Relaxed structures: P63mc InN(11-20) on I-4 InPS4(100)

3 cells of InN(11-20) on 2 of InPS4(100), with [0001] along [010]; the film is strained by −1.5% and −1.5% in the plane and +1.5% along its normal. The learned potential PET-MAD placed the film on the substrate, for up to three pairs of terminations. DFT then relaxed up to 6 Å on each side of the interface, with the rest of the substrate held and the rest of the film rigid, and the same atoms of each slab alone.

The interface (92 In, 78 N, 14 P and 56 S atoms), relaxed in r2SCAN+rVV10:
240
Lattice="5.6373 0 0 0 18.1162 0 0 0 56" pbc="T T F"
S 3.793 7.943 6.661
S 3.793 17.001 6.661
S 1.341 5.667 6.815
S 1.341 14.725 6.815
P 2.586 6.724 7.818
P 2.586 15.782 7.818
In 5.181 8.206 8.663
In 5.181 17.264 8.663
S 4.073 5.721 8.974
S 4.073 14.779 8.974
S 1.815 7.907 9.372
S 1.815 16.965 9.372
S 1.068 3.353 9.476
S 1.068 12.412 9.476
S 4.233 1.204 9.735
S 4.233 10.263 9.735
P 5.627 2.244 10.816
In 2.818 4.534 10.818
P 5.627 11.303 10.816
In 2.818 13.592 10.818
S 1.331 1.145 11.891
S 1.331 10.203 11.891
S 4.546 3.345 12.171
S 4.546 12.403 12.171
S 3.909 7.874 12.293
S 3.909 16.932 12.293
S 1.47 5.713 12.551
S 1.47 14.771 12.551
In 0 0 13.641
P 2.819 6.794 13.641
In 0 9.058 13.641
P 2.819 15.852 13.641
S 4.167 5.713 14.732
S 4.167 14.771 14.732
S 1.728 7.874 14.99
S 1.728 16.932 14.99
S 1.091 3.345 15.111
S 1.091 12.403 15.111
S 4.289 1.184 15.369
S 4.289 10.242 15.369
P 0 2.264 16.46
In 2.819 4.529 16.46
P 0 11.323 16.46
In 2.819 13.587 16.46
S 1.349 1.184 17.551
S 1.349 10.242 17.551
S 4.546 3.345 17.809
S 4.546 12.403 17.809
S 3.909 7.874 17.93
S 3.909 16.932 17.93
S 1.47 5.713 18.188
S 1.47 14.771 18.188
In 0 0 19.279
P 2.819 6.794 19.279
In 0 9.058 19.279
P 2.819 15.852 19.279
S 4.167 5.713 20.369
S 4.167 14.771 20.369
S 1.732 7.871 20.643
S 1.732 16.953 20.622
S 1.151 3.224 20.783
S 1.082 12.518 20.775
S 4.306 10.274 20.991
S 4.342 1.183 21.062
In 2.887 4.41 22.038
P 0.022 11.358 22.089
P 0.076 2.204 22.207
In 2.816 13.656 22.174
S 1.366 10.29 23.174
S 4.756 7.221 23.277
S 1.276 1.185 23.486
S 4.603 3.347 23.478
S 4.545 12.397 23.477
S 1.41 15.143 23.637
S 3.866 17.414 23.701
S 2.031 5.238 24.208
P 3.493 6.577 24.692
P 2.801 16.075 24.807
In 5.566 9.124 24.928
In 5.316 0.387 25.369
S 2.501 8.083 25.581
S 3.975 14.692 25.617
S 1.586 17.102 26.246
S 4.893 5.925 26.399
N 4.671 0.961 27.361
N 1.813 2.932 27.639
In 2.529 0.969 27.679
In 5.374 2.982 27.73
In 5.189 9.084 27.735
N 4.462 6.86 27.769
N 4.585 12.686 27.813
In 5.262 14.695 27.864
N 1.674 14.777 27.915
In 2.303 7.102 27.957
In 2.549 12.93 27.996
N 1.601 9.019 28.055
In 5.294 18.003 29.375
N 1.813 18.055 29.448
In 2.413 3.816 29.479
N 4.57 3.826 29.509
N 1.714 5.844 29.549
In 2.401 15.963 29.477
N 4.563 16.003 29.461
In 5.207 5.865 29.591
N 4.506 9.857 29.601
In 5.23 11.894 29.636
In 2.379 9.948 29.714
N 1.72 11.942 29.707
N 4.606 0.818 31.239
In 2.432 0.839 31.318
N 1.775 2.896 31.337
In 5.254 2.866 31.348
N 4.545 6.859 31.337
In 5.237 15.024 31.307
N 1.751 15.058 31.344
In 2.397 6.87 31.35
In 5.23 8.902 31.361
In 2.416 13.018 31.399
N 4.567 12.985 31.388
N 1.723 8.871 31.452
In 2.421 3.886 33.14
N 4.575 3.878 33.139
N 1.756 5.926 33.14
In 5.24 5.918 33.139
In 2.421 9.924 33.14
N 4.575 9.916 33.139
N 1.756 11.965 33.14
In 5.24 11.957 33.139
In 2.421 15.963 33.14
N 4.575 15.955 33.139
N 1.756 18.004 33.14
In 5.24 17.996 33.139
In 2.421 0.866 34.937
N 4.575 0.858 34.936
N 1.756 2.907 34.937
In 5.24 2.899 34.936
In 2.421 6.905 34.937
N 4.575 6.897 34.936
N 1.756 8.946 34.937
In 5.24 8.938 34.936
In 2.421 12.944 34.937
N 4.575 12.936 34.936
N 1.756 14.984 34.937
In 5.24 14.976 34.936
In 2.421 3.886 36.734
N 4.575 3.878 36.733
N 1.756 5.926 36.734
In 5.24 5.918 36.733
In 2.421 9.924 36.734
N 4.575 9.916 36.733
N 1.756 11.965 36.734
In 5.24 11.957 36.733
In 2.421 15.963 36.734
N 4.575 15.955 36.733
N 1.756 18.004 36.734
In 5.24 17.996 36.733
In 2.421 0.866 38.531
N 4.575 0.858 38.53
N 1.756 2.907 38.531
In 5.24 2.899 38.53
In 2.421 6.905 38.531
N 4.575 6.897 38.53
N 1.756 8.946 38.531
In 5.24 8.938 38.53
In 2.421 12.944 38.531
N 4.575 12.936 38.53
N 1.756 14.984 38.531
In 5.24 14.976 38.53
In 2.421 3.886 40.328
N 4.575 3.878 40.327
N 1.756 5.926 40.328
In 5.24 5.918 40.327
In 2.421 9.924 40.328
N 4.575 9.916 40.327
N 1.756 11.965 40.328
In 5.24 11.957 40.327
In 2.421 15.963 40.328
N 4.575 15.955 40.327
N 1.756 18.004 40.328
In 5.24 17.996 40.327
In 2.421 0.866 42.125
N 4.575 0.858 42.124
N 1.756 2.907 42.125
In 5.24 2.899 42.124
In 2.421 6.905 42.125
N 4.575 6.897 42.124
N 1.756 8.946 42.125
In 5.24 8.938 42.124
In 2.421 12.944 42.125
N 4.575 12.936 42.124
N 1.756 14.984 42.125
In 5.24 14.976 42.124
In 2.421 3.886 43.922
N 4.575 3.878 43.921
N 1.756 5.926 43.922
In 5.24 5.918 43.921
In 2.421 9.924 43.922
N 4.575 9.916 43.921
N 1.756 11.965 43.922
In 5.24 11.957 43.921
In 2.421 15.963 43.922
N 4.575 15.955 43.921
N 1.756 18.004 43.922
In 5.24 17.996 43.921
N 4.584 0.847 45.726
In 2.428 0.875 45.692
N 1.765 2.917 45.726
In 5.247 2.888 45.691
In 2.428 6.914 45.692
N 4.584 6.885 45.726
In 5.247 8.927 45.691
N 1.765 8.956 45.726
N 4.584 12.924 45.726
In 2.428 12.953 45.692
N 1.765 14.994 45.726
In 5.247 14.965 45.691
In 2.42 3.908 47.547
N 4.572 3.867 47.503
N 1.752 5.934 47.504
In 5.239 5.893 47.548
In 2.42 9.946 47.547
N 4.572 9.906 47.503
In 5.239 11.932 47.548
N 1.752 11.973 47.504
N 4.572 15.945 47.503
In 2.42 15.985 47.547
N 1.752 18.012 47.504
In 5.239 17.971 47.548
In 2.556 1.057 49.099
In 5.375 2.703 49.097
In 2.556 7.096 49.099
In 5.375 8.742 49.097
In 2.556 13.134 49.099
In 5.375 14.78 49.097
N 1.761 2.962 49.346
N 1.761 9.001 49.346
N 1.761 15.039 49.346
N 4.582 0.797 49.351
N 4.582 6.836 49.351
N 4.582 12.875 49.351

The strained slab of P63mc InN(11-20) alone (78 In and 78 N atoms), relaxed in r2SCAN+rVV10:
156
Lattice="5.6373 0 0 0 18.1162 0 0 0 35.84" pbc="T T F"
N 4.601 0.809 7.1
N 1.782 2.957 7.101
N 4.601 6.848 7.1
N 1.782 8.995 7.101
N 4.601 12.886 7.1
N 1.782 15.034 7.101
In 2.562 1.039 7.327
In 5.381 2.726 7.327
In 2.562 7.078 7.327
In 5.381 8.765 7.327
In 2.562 13.117 7.327
In 5.381 14.804 7.327
In 2.43 3.901 8.904
N 4.58 3.875 8.943
N 1.761 5.929 8.944
In 5.248 5.902 8.904
In 2.43 9.94 8.904
N 4.58 9.913 8.943
In 5.248 11.941 8.904
N 1.761 11.968 8.944
In 2.43 15.979 8.904
N 4.58 15.952 8.943
N 1.761 18.007 8.944
In 5.248 17.98 8.904
N 4.59 0.847 10.73
In 2.435 0.874 10.75
N 1.772 2.917 10.731
In 5.254 2.89 10.749
In 2.435 6.913 10.75
N 4.591 6.886 10.73
In 5.254 8.929 10.749
N 1.772 8.956 10.731
N 4.591 12.925 10.73
In 2.435 12.952 10.75
N 1.772 14.994 10.731
In 5.254 14.967 10.749
In 2.428 3.885 12.53
N 4.583 3.877 12.528
N 1.763 5.926 12.529
In 5.247 5.918 12.528
In 2.428 9.924 12.53
N 4.583 9.916 12.528
N 1.763 11.964 12.529
In 5.247 11.956 12.528
In 2.428 15.963 12.53
N 4.583 15.954 12.528
N 1.763 18.003 12.529
In 5.247 17.995 12.528
In 2.428 0.866 14.326
N 4.583 0.858 14.325
N 1.763 2.906 14.326
In 5.247 2.898 14.325
In 2.428 6.904 14.326
N 4.583 6.896 14.325
N 1.763 8.945 14.326
In 5.247 8.937 14.325
In 2.428 12.943 14.326
N 4.583 12.935 14.325
N 1.763 14.984 14.326
In 5.247 14.976 14.325
In 2.428 3.885 16.123
N 4.583 3.877 16.122
N 1.763 5.926 16.123
In 5.247 5.918 16.122
In 2.428 9.924 16.123
N 4.583 9.916 16.122
N 1.763 11.964 16.123
In 5.247 11.956 16.122
In 2.428 15.963 16.123
N 4.583 15.954 16.122
N 1.763 18.003 16.123
In 5.247 17.995 16.122
In 2.428 0.866 17.92
N 4.583 0.858 17.919
N 1.763 2.906 17.92
In 5.247 2.898 17.919
In 2.428 6.904 17.92
N 4.583 6.896 17.919
N 1.763 8.945 17.92
In 5.247 8.937 17.919
In 2.428 12.943 17.92
N 4.583 12.935 17.919
N 1.763 14.984 17.92
In 5.247 14.976 17.919
In 2.428 3.885 19.717
N 4.583 3.877 19.716
N 1.763 5.926 19.717
In 5.247 5.918 19.716
In 2.428 9.924 19.717
N 4.583 9.916 19.716
N 1.763 11.964 19.717
In 5.247 11.956 19.716
In 2.428 15.963 19.717
N 4.583 15.954 19.716
N 1.763 18.003 19.717
In 5.247 17.995 19.716
In 2.428 0.866 21.514
N 4.583 0.858 21.513
N 1.763 2.906 21.514
In 5.247 2.898 21.513
In 2.428 6.904 21.514
N 4.583 6.896 21.513
N 1.763 8.945 21.514
In 5.247 8.937 21.513
In 2.428 12.943 21.514
N 4.583 12.935 21.513
N 1.763 14.984 21.514
In 5.247 14.976 21.513
In 2.428 3.885 23.311
N 4.583 3.877 23.31
N 1.763 5.926 23.311
In 5.247 5.918 23.31
In 2.428 9.924 23.311
N 4.583 9.916 23.31
N 1.763 11.964 23.311
In 5.247 11.956 23.31
In 2.428 15.963 23.311
N 4.583 15.954 23.31
N 1.763 18.003 23.311
In 5.247 17.995 23.31
N 4.592 0.846 25.116
In 2.436 0.875 25.081
N 1.773 2.916 25.115
In 5.255 2.887 25.08
In 2.436 6.913 25.081
N 4.592 6.885 25.116
In 5.255 8.926 25.08
N 1.773 8.955 25.115
N 4.592 12.924 25.116
In 2.436 12.952 25.081
N 1.773 14.994 25.115
In 5.255 14.965 25.08
In 2.428 3.907 26.936
N 4.579 3.867 26.893
N 1.76 5.934 26.893
In 5.247 5.893 26.938
In 2.428 9.946 26.936
N 4.579 9.905 26.893
In 5.247 11.932 26.938
N 1.76 11.972 26.893
N 4.579 15.944 26.893
In 2.428 15.984 26.936
N 1.76 18.011 26.893
In 5.247 17.97 26.938
In 2.563 1.056 28.488
In 5.383 2.702 28.486
In 2.563 7.095 28.488
In 5.383 8.741 28.486
In 2.563 13.134 28.488
In 5.383 14.78 28.486
N 4.59 0.797 28.74
N 1.769 2.961 28.735
N 4.59 6.835 28.74
N 1.769 9 28.735
N 4.59 12.874 28.74
N 1.769 15.039 28.735
